Relaxed structures: Ni(111) on ZnGa2O4(001) (spinel structure)

The metal film is strained to fit the substrate, and the learned potential PET-MAD placed it. DFT then relaxed the substrate's upper half and the film's two nearest planes, with the rest of the film rigid.

The substrate's slab alone (32 Ga, 64 O and 16 Zn atoms), relaxed in r2SCAN+rVV10:
112
Lattice="5.8736 5.8736 0 -11.7472 11.7472 0 0 0 26.102" pbc="T T F"
O 2.925 5.505 5.52
Zn 2.903 7.26 5.5
O -2.948 11.378 5.52
Zn -2.971 13.133 5.5
O -0.064 3.116 5.792
O 0.06 5.662 5.837
O -5.938 8.989 5.792
O 0.049 8.982 5.816
O -5.813 11.536 5.837
O -0.075 11.529 5.812
O -5.825 14.856 5.816
O -5.949 17.402 5.812
O -2.947 3.091 5.965
O 2.936 3.104 6.032
Ga 1.412 4.307 5.982
Ga -1.386 4.456 6.042
O -2.939 5.584 6.001
O -8.821 8.965 5.965
O -2.938 8.977 6.032
Ga -4.461 10.181 5.982
Ga -1.425 10.181 5.978
Ga -7.26 10.33 6.042
Ga 1.374 10.328 6.044
O -8.813 11.458 6.001
Ga -7.298 16.054 5.978
Ga -4.499 16.202 6.044
Zn -0.024 1.449 6.78
Zn -5.898 7.323 6.78
Zn -0.017 7.323 6.826
Zn -5.89 13.197 6.826
O 1.624 4.416 7.949
Ga -2.933 5.865 7.937
Ga -2.932 8.774 7.93
O -4.25 10.29 7.949
Ga -8.807 11.738 7.937
Ga -8.805 14.648 7.93
O -4.261 4.379 7.982
O -1.622 4.367 7.987
O 4.241 4.427 7.955
O -4.289 7.319 7.998
O -7.495 10.241 7.987
O -10.135 10.252 7.982
O -1.633 10.301 7.955
O -10.163 13.192 7.998
O -1.61 7.319 8.068
O 1.628 7.296 8.074
O 4.234 7.297 8.084
Ga 2.927 8.798 8.084
O -7.484 13.192 8.068
O -4.246 13.169 8.074
O -1.64 13.171 8.084
Ga -2.947 14.672 8.084
Ga 2.926 5.813 8.22
Ga -2.947 11.687 8.22
Zn 0 4.405 9.057
Zn -5.874 10.279 9.057
Zn 0 10.279 9.057
Zn -5.874 16.152 9.057
Ga 1.424 1.459 9.937
Ga -4.45 7.332 9.935
O -2.959 6.035 10.041
Ga -1.46 7.332 9.999
O -2.958 8.638 10.029
O 2.922 8.67 10.041
O -8.832 11.908 10.04
Ga -7.333 13.206 9.998
O -8.831 14.511 10.029
O -2.952 14.544 10.041
O 0.002 0.151 10.134
O 0.014 2.777 10.129
O -5.871 6.025 10.136
O -0.02 6.022 10.137
O 2.922 5.989 10.111
O -5.86 8.651 10.13
O -0.031 8.654 10.131
O -5.893 11.895 10.138
O -2.951 11.863 10.111
O -5.905 14.527 10.133
Ga 1.473 7.346 10.174
Ga 4.376 7.347 10.168
Ga -4.401 13.22 10.174
Ga -1.498 13.22 10.169
Zn -2.95 4.389 11.28
Zn 2.925 4.381 11.324
Zn -8.823 10.262 11.279
Zn -2.949 10.255 11.324
O -1.269 1.467 12.085
Ga -0.093 2.998 12.085
Ga 0.071 5.792 12.081
Ga 5.782 5.802 12.082
O -7.144 7.341 12.085
O 1.23 7.341 12.097
Ga -5.965 8.87 12.087
Ga 0.07 8.881 12.082
Ga -5.804 11.666 12.082
Ga -0.092 11.676 12.086
O -4.643 13.215 12.099
Ga -5.803 14.754 12.085
O -1.236 7.332 12.244
O -7.107 13.204 12.25
O 1.183 1.459 12.296
O 1.258 4.333 12.304
O -1.287 4.46 12.278
O -4.694 7.332 12.308
O -4.615 10.205 12.306
O -1.281 10.209 12.304
O -7.161 10.334 12.279
O 1.265 10.338 12.28
O -7.154 16.082 12.303
O -4.608 16.212 12.281
Zn -2.963 7.314 12.578
Zn -8.835 13.175 12.578

The substrate's slab alone (32 Ga, 64 O and 16 Zn atoms), relaxed in r2SCAN+rVV10:
112
Lattice="5.8736 5.8736 0 -11.7472 11.7472 0 0 0 26.102" pbc="T T F"
O 2.925 5.505 5.52
Zn 2.903 7.26 5.5
O -2.948 11.378 5.52
Zn -2.971 13.133 5.5
O -0.064 3.116 5.792
O 0.06 5.662 5.837
O -5.938 8.989 5.792
O 0.049 8.982 5.816
O -5.813 11.536 5.837
O -0.075 11.529 5.812
O -5.825 14.856 5.816
O -5.949 17.402 5.812
O -2.947 3.091 5.965
O 2.936 3.104 6.032
Ga 1.412 4.307 5.982
Ga -1.386 4.456 6.042
O -2.939 5.584 6.001
O -8.821 8.965 5.965
O -2.938 8.977 6.032
Ga -4.461 10.181 5.982
Ga -1.425 10.181 5.978
Ga -7.26 10.33 6.042
Ga 1.374 10.328 6.044
O -8.813 11.458 6.001
Ga -7.298 16.054 5.978
Ga -4.499 16.202 6.044
Zn -0.024 1.449 6.78
Zn -5.898 7.323 6.78
Zn -0.017 7.323 6.826
Zn -5.89 13.197 6.826
O 1.624 4.416 7.949
Ga -2.933 5.865 7.937
Ga -2.932 8.774 7.93
O -4.25 10.29 7.949
Ga -8.807 11.738 7.937
Ga -8.805 14.648 7.93
O -4.261 4.379 7.982
O -1.622 4.367 7.987
O 4.241 4.427 7.955
O -4.289 7.319 7.998
O -7.495 10.241 7.987
O -10.135 10.252 7.982
O -1.633 10.301 7.955
O -10.163 13.192 7.998
O -1.61 7.319 8.068
O 1.628 7.296 8.074
O 4.234 7.297 8.084
Ga 2.927 8.798 8.084
O -7.484 13.192 8.068
O -4.246 13.169 8.074
O -1.64 13.171 8.084
Ga -2.947 14.672 8.084
Ga 2.926 5.813 8.22
Ga -2.947 11.687 8.22
Zn 0 4.405 9.057
Zn -5.874 10.279 9.057
Zn 0 10.279 9.057
Zn -5.874 16.152 9.057
Ga 1.408 1.458 9.888
Ga -4.466 7.332 9.888
O -2.983 6.033 10.035
Ga -1.482 7.332 10.025
O -2.982 8.639 10.025
O 2.913 8.669 10.041
O -8.857 11.906 10.035
Ga -7.355 13.205 10.025
O -8.856 14.512 10.025
O -2.96 14.543 10.041
O -0.027 6.018 10.128
O 2.913 5.989 10.11
O -0.038 8.656 10.123
O -5.9 11.892 10.128
O -2.96 11.863 10.11
O -5.912 14.53 10.123
O 0.011 0.156 10.162
O 0.023 2.772 10.156
O -5.862 6.029 10.162
Ga 1.459 7.345 10.172
Ga 4.369 7.347 10.179
O -5.851 8.645 10.156
Ga -4.414 13.219 10.172
Ga -1.505 13.22 10.179
Zn -2.956 4.388 11.283
Zn 2.917 4.381 11.328
Zn -8.829 10.262 11.283
Zn -2.956 10.255 11.328
O -1.302 1.468 12.076
Ga -0.098 2.98 12.132
Ga 0.049 5.779 12.065
Ga 5.775 5.818 12.128
O -7.176 7.341 12.076
O -1.316 7.332 12.142
O 1.178 7.34 12.107
Ga -5.971 8.853 12.132
Ga 0.05 8.893 12.067
Ga -5.824 11.653 12.065
Ga -0.098 11.692 12.128
O -7.19 13.205 12.142
O -4.695 13.213 12.107
Ga -5.823 14.766 12.067
O 1.25 4.33 12.296
O -1.296 4.454 12.293
O -4.623 10.203 12.296
O -1.29 10.215 12.316
O -7.17 10.327 12.293
O 1.257 10.339 12.272
O -7.163 16.088 12.316
O -4.616 16.213 12.272
O 1.097 1.456 12.596
O -4.776 7.33 12.596
Zn -3.021 7.306 12.61
Zn -8.894 13.18 12.61

The strained film alone (112 Ni atoms), relaxed in r2SCAN+rVV10:
112
Lattice="5.8736 5.8736 0 -11.7472 11.7472 0 0 0 26.102" pbc="T T F"
Ni 0.666 0.818 14.862
Ni -1.012 2.496 14.862
Ni 1.296 3.126 14.862
Ni 3.603 3.755 14.862
Ni -2.69 4.174 14.862
Ni -0.382 4.804 14.862
Ni 1.925 5.433 14.862
Ni -4.368 5.853 14.862
Ni 4.233 6.062 14.862
Ni -2.061 6.482 14.862
Ni 0.247 7.111 14.862
Ni -6.046 7.531 14.862
Ni 2.554 7.741 14.862
Ni -3.739 8.16 14.862
Ni -1.431 8.789 14.862
Ni -7.724 9.209 14.862
Ni 0.876 9.419 14.862
Ni -5.417 9.838 14.862
Ni -3.109 10.468 14.862
Ni -9.403 10.887 14.862
Ni -0.802 11.097 14.862
Ni -7.095 11.516 14.862
Ni -4.788 12.146 14.862
Ni -2.48 12.775 14.862
Ni -8.773 13.195 14.862
Ni -6.466 13.824 14.862
Ni -4.158 14.453 14.862
Ni -5.837 16.131 14.862
Ni 0.32 2.15 16.879
Ni 2.628 2.78 16.879
Ni -1.358 3.828 16.879
Ni 0.949 4.458 16.879
Ni 3.257 5.087 16.879
Ni -3.036 5.507 16.879
Ni 5.564 5.716 16.879
Ni -0.729 6.136 16.879
Ni 1.579 6.765 16.879
Ni -4.714 7.185 16.879
Ni 3.886 7.395 16.879
Ni -2.407 7.814 16.879
Ni -0.1 8.443 16.879
Ni -6.393 8.863 16.879
Ni 2.208 9.073 16.879
Ni -4.085 9.492 16.879
Ni -1.778 10.122 16.879
Ni -8.071 10.541 16.879
Ni 0.53 10.751 16.879
Ni -5.763 11.17 16.879
Ni -3.456 11.8 16.879
Ni -9.749 12.219 16.879
Ni -1.148 12.429 16.879
Ni -7.442 12.849 16.879
Ni -5.134 13.478 16.879
Ni -2.827 14.107 16.879
Ni -6.812 15.156 16.879
Ni -4.505 15.785 16.879
Ni -0.659 1.172 18.909
Ni 1.648 1.801 18.909
Ni -2.337 2.85 18.909
Ni -0.03 3.479 18.909
Ni 2.278 4.108 18.909
Ni -4.016 4.528 18.909
Ni 4.585 4.738 18.909
Ni -1.708 5.157 18.909
Ni 0.599 5.787 18.909
Ni -5.694 6.206 18.909
Ni 2.907 6.416 18.909
Ni -3.386 6.836 18.909
Ni -1.079 7.465 18.909
Ni -7.372 7.884 18.909
Ni 1.229 8.094 18.909
Ni -5.064 8.514 18.909
Ni -2.757 9.143 18.909
Ni -9.05 9.563 18.909
Ni -0.449 9.772 18.909
Ni -6.743 10.192 18.909
Ni -4.435 10.821 18.909
Ni -10.728 11.241 18.909
Ni -2.128 11.45 18.909
Ni -8.421 11.87 18.909
Ni -6.113 12.499 18.909
Ni -3.806 13.129 18.909
Ni -7.792 14.178 18.909
Ni -5.484 14.807 18.909
Ni 0.669 0.822 20.911
Ni -1.009 2.5 20.911
Ni 1.299 3.13 20.911
Ni 3.606 3.759 20.911
Ni -2.687 4.178 20.911
Ni -0.379 4.808 20.911
Ni 1.928 5.437 20.911
Ni -4.365 5.857 20.911
Ni 4.236 6.066 20.911
Ni -2.058 6.486 20.911
Ni 0.25 7.115 20.911
Ni -6.043 7.535 20.911
Ni 2.557 7.745 20.911
Ni -3.736 8.164 20.911
Ni -1.428 8.793 20.911
Ni -7.721 9.213 20.911
Ni 0.879 9.423 20.911
Ni -5.414 9.842 20.911
Ni -3.106 10.472 20.911
Ni -9.4 10.891 20.911
Ni -0.799 11.101 20.911
Ni -7.092 11.52 20.911
Ni -4.785 12.15 20.911
Ni -2.477 12.779 20.911
Ni -8.77 13.199 20.911
Ni -6.463 13.828 20.911
Ni -4.155 14.457 20.911
Ni -5.834 16.135 20.911
